Relaxed structures: amorphous Ge33As26Te41

A learned potential made each cell by melting and quenching, and DFT then relaxed it at 0 K.

A cell of the glass, with its volume free (26 As, 33 Ge and 41 Te atoms), relaxed in r2SCAN+rVV10:
100
Lattice="14.5033 0 0 0 14.5033 0 0 0 14.5033" pbc="T T T"
Ge 3.399 8.785 0.005
Te 12.303 7.518 0.075
As 10.46 12.852 0.408
Ge 10.379 5.734 0.543
As 1.891 0.338 0.881
Ge 9.99 2.033 0.96
Ge 14.04 5.87 1.216
As 12.51 11.865 1.354
Ge 0.153 2.011 1.458
Ge 6.295 6.453 1.526
As 5.498 2.722 1.56
Te 6.969 12.545 1.625
As 11.495 3.825 1.804
Te 8.75 7.347 1.909
Te 4.763 8.624 2.238
As 11.055 10.049 2.23
Ge 3.388 1.741 2.317
Ge 2.967 6.188 2.303
Ge 9.309 13.249 2.507
Te 13.123 0.554 2.959
Te 1.617 3.665 2.995
As 9.298 1.078 3.154
Ge 5.316 4.729 3.18
Ge 6.94 1.819 3.362
Te 3.339 12.564 3.385
Te 0.488 10.007 3.683
Ge 1.299 7.436 3.835
Te 13.198 6.55 4.041
As 12.55 9.134 4.031
Ge 5.901 12.79 3.952
As 9.96 11.459 4.069
Te 7.827 4.143 4.172
As 3.327 0.52 4.456
Ge 13.486 2.514 4.782
As 5.738 0.487 5.085
Te 12.139 12.369 5.243
As 6.361 10.9 5.436
Te 11.022 2.518 5.783
Te 2.791 7.144 5.956
Te 10.071 6.727 6.098
Ge 3.97 11.113 6.095
Ge 11.045 9.475 6.196
Te 7.408 7.537 6.393
Te 0.019 0.643 6.474
Te 8.725 14.185 6.468
Ge 6.101 5.107 6.689
Ge 2.023 9.585 6.734
Te 14.383 4.855 7.117
As 3.757 13.343 7.22
Te 3.554 2.926 7.308
Ge 7.333 12.166 7.33
Ge 11.278 13.939 7.332
Te 13.4 8.859 7.352
Ge 11.983 3.927 7.747
Ge 1.012 2.563 7.847
Te 8.226 3.678 7.801
As 8.994 10.543 8.21
Te 1.531 12.811 8.527
As 6.251 0.83 8.597
Ge 10.168 5.632 8.611
Te 4.041 9.584 8.585
As 5.509 12.974 8.924
Ge 10.828 12.014 9.075
Te 5.174 6.152 9.247
Ge 13.285 6.53 9.353
Ge 7.775 7.145 9.416
Ge 12.591 10.145 9.501
As 4.273 1.945 9.723
As 12.423 2.658 9.861
As 0.283 1.874 10.073
Te 1.166 7.405 10.092
Te 7.558 9.739 10.234
As 2.481 11.037 10.227
As 8.073 3.489 10.442
Ge 5.629 3.903 10.478
Te 11.318 8.01 10.457
Te 7.918 0.862 10.623
Ge 0.331 9.81 10.688
As 12.983 4.722 11.099
Te 1.022 4.13 11.233
As 9.866 12.61 11.304
As 11.409 14.486 11.88
Te 13.657 13.184 12.066
Ge 2.722 12.663 12.218
Te 8.35 6.842 12.299
Te 4.969 8.732 12.47
Te 10.475 10.368 12.562
Te 5.285 0.84 12.683
Te 5.33 12.478 12.654
Ge 9.925 4.7 12.815
Te 4.713 4.362 12.875
Te 2.504 1.138 12.994
As 0.061 9.446 13.15
Ge 6.059 6.537 13.505
Ge 12.814 11.142 13.504
Te 8.109 3.147 14.056
Te 13.222 3.505 14.258
Te 1.937 6.616 14.262
Te 1.876 10.975 14.317
As 11.603 0.436 14.381

A cell of the glass, with its volume free (26 As, 33 Ge and 41 Te atoms), relaxed in r2SCAN+rVV10:
100
Lattice="14.4484 0 0 0 14.4484 0 0 0 14.4484" pbc="T T T"
Te 6.939 0.435 0.011
Te 2.296 10.786 0.026
Te 6.528 11.263 0.109
As 13.497 0.919 0.256
Ge 7.688 2.943 0.305
Te 3.154 0.656 0.523
As 10.688 5.62 0.604
Ge 2.691 6.974 0.702
Ge 0.899 8.667 0.698
As 12.039 9.915 0.78
Te 10.238 12.981 1.056
As 12.776 6.621 1.426
Te 5.753 4.05 1.706
Ge 6.951 6.675 1.839
Te 9.844 2.545 1.869
Te 1.98 4.795 1.91
Te 4.63 8.27 1.893
Te 8.05 9.643 1.906
Ge 12.484 13.934 1.946
Ge 5.296 0.824 2.195
As 14.05 2.31 2.272
As 14.13 12.163 2.384
Ge 8.519 0.105 2.494
Ge 1.704 1.002 2.647
As 11.505 8.321 2.663
As 0.883 8.721 3.184
Te 5.44 12.71 3.238
As 12.305 1.132 3.749
Ge 1.026 6.336 3.829
As 10.261 11.503 3.821
As 1.245 13.372 3.827
Ge 12.723 11.295 4.214
Te 13.148 5.1 4.313
As 13.173 8.871 4.399
Te 3.266 1.814 4.589
Te 9.208 6.034 4.614
As 7.816 3.815 5.042
Te 9.973 13.735 5.114
Ge 13.936 0.01 5.199
Te 2.546 10.66 5.26
Ge 4.684 14.04 5.328
Te 5.374 4.787 5.402
Te 5.758 8.963 5.725
Te 9.804 9.552 5.707
Te 2.227 6.397 6.164
Te 6.792 0.895 6.306
As 13.027 12.483 6.368
As 10.58 2.464 6.611
Te 0.242 2.203 6.716
As 3.403 8.736 6.815
Te 12.848 6.077 6.863
Ge 6.331 6.682 6.894
Ge 0.79 11.569 7.024
Ge 8.756 6.456 7.185
Ge 8.778 3.972 7.392
As 4.232 12.599 7.359
Ge 12.521 3.609 7.538
Ge 12.02 9.704 7.636
Ge 8.506 10.845 7.678
Te 4.948 2.253 7.929
As 2.023 13.456 7.977
As 11.097 1.043 8.589
Ge 8.713 8.496 8.729
Te 0.37 9.582 8.701
Te 10.83 11.844 8.947
Ge 5.081 14.323 9.01
Te 5.231 6.539 9.242
Ge 0.022 1.744 9.428
As 7.655 3.258 9.495
Te 7.558 13.575 9.711
Te 0.929 5.52 9.761
Te 11.172 8.015 9.774
As 12.305 2.867 9.865
As 1.98 3.119 10.039
Ge 9.125 1.357 10.082
Te 5.301 10.275 10.064
Ge 1.78 12.584 10.266
As 6.895 8.154 10.51
Te 13.997 13.928 10.664
Te 9.136 4.882 10.929
Ge 11.23 10.363 11.049
Ge 1.333 10.192 11.212
Te 3.842 13.965 11.379
Ge 6.061 12.24 11.764
Te 5.418 3.132 11.911
Te 13.396 11.104 12.335
Te 10.074 0.451 12.435
Te 9.008 10.763 12.388
Te 1.196 2.912 12.539
Ge 0.846 5.648 12.471
Te 3.52 6.33 12.811
Ge 7.401 4.55 12.855
Te 12.193 4.346 13.315
As 9.672 7.121 13.361
As 7.243 6.829 13.744
Ge 4.615 9.358 13.763
As 13.274 8.165 13.921
Ge 3.768 3.613 14.029
Ge 11.369 2.036 14.126
Ge 9.795 9.302 14.431

A cell of the glass, with its volume free (26 As, 33 Ge and 41 Te atoms), relaxed in r2SCAN+rVV10:
100
Lattice="14.3302 0 0 0 14.3302 0 0 0 14.3302" pbc="T T T"
Ge 5.579 8.434 0.016
Te 4.65 5.955 0.116
Te 6.415 0.459 0.318
Ge 1.012 11.661 0.313
Te 10.21 9.475 0.837
Te 8.88 5.37 1.105
Te 12.162 7.412 1.443
Te 13.277 13.229 1.397
Te 2.819 13.581 1.364
Ge 0.688 0.868 1.474
Te 4.107 2.936 1.647
Te 0.635 5.495 1.575
Te 11.591 2.405 1.759
Ge 6.524 6.059 1.945
As 6.187 8.441 2.421
Te 9.251 13.806 2.694
Ge 8.494 9.325 2.832
Ge 9.564 3.598 2.907
Ge 13.431 3.846 2.955
As 7.54 2.183 3.245
Te 0.826 9.308 3.364
Te 5.393 11.989 3.358
As 0.425 1.929 3.722
Ge 8.003 11.668 3.654
Ge 2.618 3.023 3.87
Te 6.029 4.396 3.949
Ge 11.845 7.383 4.006
Te 11.542 11.039 4.083
As 9.39 7.609 4.449
Ge 11.468 14.228 4.37
As 3.986 6.985 4.581
As 12.603 5.167 4.909
As 13.161 9.22 5.109
As 10.271 4.378 5.152
Ge 2.695 9.027 5.211
Te 2.172 5.233 5.313
Te 3.899 1.36 5.375
Ge 4.601 10.648 5.466
As 6.529 9.115 5.63
Ge 7.952 1.825 5.671
Ge 7.492 5.808 5.944
Te 0.234 13.217 5.859
Ge 8.629 11.999 6.013
Te 10.558 1.897 6.179
As 11.024 12.496 6.235
As 10.002 8.759 6.608
Te 6.896 13.948 6.559
As 5.4 7.167 6.66
Te 14.246 2.684 6.806
Ge 1.91 0.681 7.129
As 1.271 8.91 7.222
As 7.981 10.028 7.399
Te 7.351 3.612 7.592
Te 4.162 12.103 7.607
As 12.802 6.466 7.878
As 0.466 4.939 8.166
As 10.869 4.976 8.222
Te 9.05 6.86 8.254
Ge 1.946 10.994 8.391
As 0.254 12.776 8.449
Ge 4.907 2.842 8.749
Ge 8.517 0.911 8.948
As 12.83 11.1 8.949
Te 2.694 7.728 9.119
Te 8.869 12.641 9.652
Te 12.499 0.76 10.047
Te 2.001 2.157 10.049
Ge 11.4 12.722 10.126
As 14.289 3.861 10.315
Te 4.934 5.095 10.275
Te 13.073 7.505 10.345
Ge 10.204 1.912 10.624
Te 6.034 9.229 10.585
As 1.982 9.815 10.57
Te 6.48 1.515 10.669
As 10.846 4.337 10.755
Te 10.674 8.794 10.783
Te 8.393 5.147 11.226
Ge 13.789 10.684 11.343
Te 4.621 13.006 11.341
Ge 3.081 3.953 11.682
As 1.128 5.464 11.837
Ge 4.051 10.467 11.783
Te 0.866 12.917 12.128
Ge 7.571 13.518 12.431
Te 11.451 11.845 12.595
Ge 9.484 7.354 12.833
Ge 7.422 8.983 12.781
Ge 7.346 2.955 12.975
Ge 12.883 14.122 13.044
Te 9.586 1.357 13.124
Te 11.773 4.815 13.316
As 2.11 8.099 13.435
Ge 4.108 0.148 13.538
Te 14.078 9.002 13.538
As 0.587 1.928 13.567
Ge 3.005 2.393 13.624
Ge 14.295 4.321 13.684
Te 7.692 11.276 14.082
As 3.607 9.963 14.151

A cell of the glass, with its volume free (26 As, 33 Ge and 41 Te atoms), relaxed in r2SCAN+rVV10:
100
Lattice="14.4911 0 0 0 14.4911 0 0 0 14.4911" pbc="T T T"
Ge 7.987 2.81 0.472
Te 7.539 9.74 0.491
Te 3.76 12.266 0.733
Te 4.619 1.069 0.808
Te 3.548 8.632 0.928
Ge 6.359 12.001 0.959
Ge 12.05 14.265 0.978
Te 8.862 0.401 1.162
Te 0.276 13.472 1.257
Te 1.61 2.79 1.507
Te 9.768 4.245 1.636
Ge 5.893 3.193 1.712
Ge 13.792 3.86 1.862
Ge 4.52 5.187 2.092
Te 12.955 9.549 2.239
Te 12.42 1.933 2.946
As 13.526 6.009 3.031
Te 9.618 7.531 3.114
Ge 5.176 0.334 3.245
Ge 13.915 11.824 3.158
Ge 0.504 0.908 3.264
As 1.394 6.684 3.286
Te 5.072 8.818 3.295
Te 6.881 12.757 3.505
As 6.03 6.418 3.649
As 2.737 4.585 3.738
Ge 8.347 9.754 3.925
Ge 11.759 13.285 4.093
Te 6.302 2.471 4.217
Te 1.649 10.755 4.22
Te 3.121 13.877 4.51
Ge 12.586 9.189 4.805
Te 10.649 11.009 5.141
As 12.56 5.129 5.174
Ge 11.152 7.198 5.208
Te 9.571 0.075 5.407
As 4.576 5.358 5.398
Ge 4.922 11.928 5.422
Te 8.53 4.734 5.534
Ge 0.999 7.348 5.641
Te 13.746 13.574 5.867
Te 1.171 2.617 6.011
As 0.193 9.653 6.077
As 11.231 1.888 6.214
Te 7.519 8.884 6.397
Te 3.514 7.44 6.604
Ge 3.566 1.487 6.776
Ge 9.246 6.963 6.822
As 13.823 6.152 7.044
Te 6.267 13.453 7.269
As 12.695 0.589 7.727
Ge 9.627 11.183 7.748
As 7.879 3.684 7.843
Ge 0.889 4.402 7.839
Ge 10.02 2.502 8.23
Te 11.43 9.254 8.391
Ge 11.043 13.344 8.383
Te 2.123 14.287 8.38
Ge 2.915 5.595 8.513
As 3.699 10.56 8.506
Te 4.467 3.581 8.718
Ge 9.159 5.577 8.923
Ge 4.293 12.935 8.896
Te 11.57 4.511 8.99
Te 6.123 7.376 9.367
As 0.658 8.586 9.611
Te 9.401 0.445 9.787
As 1.662 10.812 9.889
As 5.482 9.819 10.064
Te 0.421 3.263 10.309
Te 12.78 12.724 10.417
Ge 2.418 7.016 10.466
Ge 2.774 1.685 10.707
Ge 11.752 10.322 10.746
Te 9.164 10.415 11.136
As 8.864 6 11.331
Te 5.322 13.51 11.264
As 4.547 7.941 11.411
Ge 13.705 8.999 11.583
As 6.643 4.838 11.779
As 10.004 3.83 11.92
Ge 1.656 5.114 11.922
As 12.905 6.761 12.042
As 2.66 10.389 12.101
Ge 10.863 13.629 12.108
As 7.864 2.759 12.524
Te 1.288 14.472 12.489
Ge 3.2 12.769 12.645
Te 3.585 3.602 12.741
Te 12.276 1.127 13.139
Te 0.434 10.314 13.467
Ge 9.026 11.401 13.588
As 0.157 6.092 13.654
As 13.394 3.964 13.946
Te 6.646 6.322 13.925
Te 11.241 7.416 13.946
As 7.601 13.479 13.852
Ge 11.048 4.807 13.964
Te 11.547 11.601 14.103
As 4.042 6.278 14.439

A cell of the glass, with its volume free (26 As, 33 Ge and 41 Te atoms), relaxed in r2SCAN+rVV10:
100
Lattice="14.5541 0 0 0 14.5541 0 0 0 14.5541" pbc="T T T"
Te 0.722 9.244 0.002
As 9.687 3.495 0.328
Ge 9.222 9.08 0.329
Ge 9.253 14.007 0.297
Ge 11.737 8.726 0.532
As 11.836 2.224 0.686
Ge 3.067 8.339 0.749
As 0.913 3.571 0.799
Ge 1.369 12.953 0.755
Te 3.355 0.253 1.14
Ge 10.14 5.717 1.054
Te 7.84 6.977 1.184
Ge 12.315 12.067 1.237
Te 7.483 0.897 1.566
Te 14.267 5.76 1.744
Te 13.697 14.21 1.719
Ge 8.755 10.902 1.956
As 10.211 12.855 2.234
Te 4.048 4.002 2.514
Ge 9.119 2.691 2.568
Te 6.24 11.641 2.576
As 0.395 2.239 2.835
Te 13.049 10.355 3.105
Te 11.084 6.298 3.448
Te 3.049 8.21 3.389
Ge 2.791 1.851 3.568
As 11.233 1.943 3.711
Ge 6.466 9.075 3.717
Te 1.142 11.119 3.784
Ge 14.204 4.292 3.906
Te 7.789 4.249 4.182
Ge 3.231 5.731 4.219
Te 9.213 9.635 4.167
As 7.472 13.208 4.381
Te 5.285 0.198 4.694
As 11.862 4.143 4.789
As 9.721 0.841 5.351
Te 0.389 13.79 5.48
As 1.22 5.264 5.645
Te 13.352 8.035 5.573
Te 5.078 6.09 6.127
Te 5.468 9.87 6.11
Ge 0.495 10.002 6.121
Ge 8.404 2.712 6.197
Te 2.251 2.919 6.246
Ge 7.038 11.905 6.41
Te 11.604 12.332 6.416
Te 13.608 1.544 6.536
Ge 6.2 1.747 6.599
Ge 4.656 3.678 6.955
Ge 11.383 0.31 7.079
Ge 14.084 11.976 7.244
As 9.777 9.664 7.373
As 10.384 5.597 7.623
As 2.323 9.229 7.581
As 3.281 13.243 7.947
Ge 13.05 7.656 8.121
As 8.916 11.863 8.104
Ge 5.716 13.089 8.121
Te 7.756 8.103 8.176
As 8.723 3.935 8.365
Te 12.751 5.087 8.627
As 6.796 0.637 8.705
Ge 0.613 8.332 9.153
As 2.628 11.181 9.166
As 11.324 9.035 9.272
Ge 9.819 7.116 9.444
Ge 11.306 0.652 9.545
Te 4.312 3.925 9.56
As 0.365 12.031 9.639
Ge 6.432 5.73 9.732
As 2.738 0.242 9.844
Te 6.912 11.523 9.915
Te 13.826 1.32 9.971
Ge 4.983 1.404 10.132
Te 9.687 2.551 10.41
Te 1.157 6.131 10.394
Te 4.95 8.023 10.504
Te 10.79 12.956 10.754
As 14.348 9.892 10.87
Ge 8.165 13.75 11.172
Ge 9.305 6.755 11.843
Ge 2.759 7.539 11.858
As 2.904 13.41 11.923
Te 2.055 2.742 12.186
Te 7.412 4.964 12.171
As 1.882 9.891 12.284
Te 8.361 9.19 12.361
Te 5.955 1.57 12.542
Ge 14.438 1.25 12.562
As 0.655 13.461 12.919
Ge 6.051 7.661 13.143
Ge 3.548 0.864 13.198
Te 11.085 0.539 13.282
Te 11.505 6.571 13.402
Te 12.123 10.856 13.49
Te 7.661 12.512 13.497
As 13.533 3.218 13.777
Te 3.4 6.089 13.98
Te 4.903 9.922 14.393

A cell of the glass, with its volume free (26 As, 33 Ge and 41 Te atoms), relaxed in r2SCAN+rVV10:
100
Lattice="14.5397 0 0 0 14.5397 0 0 0 14.5397" pbc="T T T"
Te 0.396 7.971 0.053
Te 6.461 2.978 0.276
Te 0.277 11.534 0.418
As 1.893 3.898 0.564
Ge 7.069 6.711 0.723
Ge 6.718 10.623 0.916
As 12.79 0.456 1.057
Ge 12.603 4.189 1.117
Te 10.84 2.221 1.165
Ge 8.81 12.109 1.232
Te 2.14 0.348 1.408
Te 8.182 8.66 1.989
Te 11.134 11.112 2.028
As 2.975 6.504 2.101
As 6.953 4.722 2.18
Te 11.491 6.258 2.222
Ge 4.483 1.426 2.304
As 0.182 3.533 2.286
Ge 13.832 7.358 2.404
Ge 12.112 13.393 2.808
Te 3.104 8.948 2.996
Te 8.024 14.083 2.953
Ge 0.882 5.689 3.228
Ge 4.803 5.322 3.3
Te 3.538 3.194 4.217
Te 14.244 12.898 4.241
Te 4.214 13.971 4.163
Ge 10.315 14.208 4.238
Te 13.373 9.123 4.266
Te 11.071 2.121 4.673
As 0.392 0.772 5.093
As 9.219 5.137 5.062
As 5.548 6.593 5.331
As 7.949 7.257 5.268
Ge 6.711 13.399 5.331
Ge 5.926 2.333 5.424
Te 6.064 10.662 5.358
Ge 3.069 8.727 5.664
Te 0.655 5.395 5.758
As 9.922 10.571 5.827
Ge 0.659 8.014 5.939
Te 2.289 11.38 5.897
As 11.322 5.76 6.219
Ge 2.477 0.083 6.5
Te 9.789 13.086 6.59
As 8.209 3.574 6.702
Te 5.786 4.606 7.05
Ge 13.716 0.802 7.239
As 11.367 1.535 7.205
Ge 7.936 10.054 7.163
As 11.611 9.588 7.417
Te 2.292 2.608 7.637
Te 13.226 12.636 7.613
Te 5.664 0.744 7.663
As 7.922 7.637 7.7
Ge 4.823 11.704 7.684
Ge 10.395 7.459 7.817
Ge 11.421 3.888 7.893
Ge 1.162 11.712 8.225
Te 14.508 7.796 8.522
Te 4.086 9.138 8.615
As 9.168 4.109 8.919
Te 7.338 11.66 9.061
As 0.336 1.826 9.173
Te 13.426 4.073 9.508
Ge 1.531 9.627 9.455
Te 2.556 13.489 9.523
As 8.952 1.759 9.626
As 10.814 10.272 9.668
Ge 6.474 1.765 9.948
As 11.897 12.576 9.924
Te 10.799 6.749 10.317
Te 5.787 4.315 10.818
As 12.391 8.779 10.907
As 13.84 11.572 11.045
Ge 4.442 9.631 11.175
Te 2.031 5.457 11.394
As 0.8 13.479 11.587
Te 6.471 14.351 11.747
Te 12.504 0.853 11.757
Ge 6.42 8.138 11.895
As 2.073 9.426 11.854
Te 9.848 2.356 12.006
Ge 5.365 11.792 12.013
Te 3.103 1.508 12.261
Ge 7.754 3.968 12.689
Te 7.568 10.471 12.824
Ge 3.979 4.226 12.894
Ge 1.931 11.713 12.903
Te 12.927 4.52 13.107
Te 11.311 9.429 13.26
Ge 12.809 11.554 13.302
Te 8.876 6.182 13.472
Ge 0.7 5.53 13.633
Ge 11.812 13.8 13.658
Te 9.23 13.828 13.814
As 1.103 1.83 13.996
Te 4.892 7.315 13.981
As 4.027 12.149 14.026
Ge 4.473 0.077 14.142
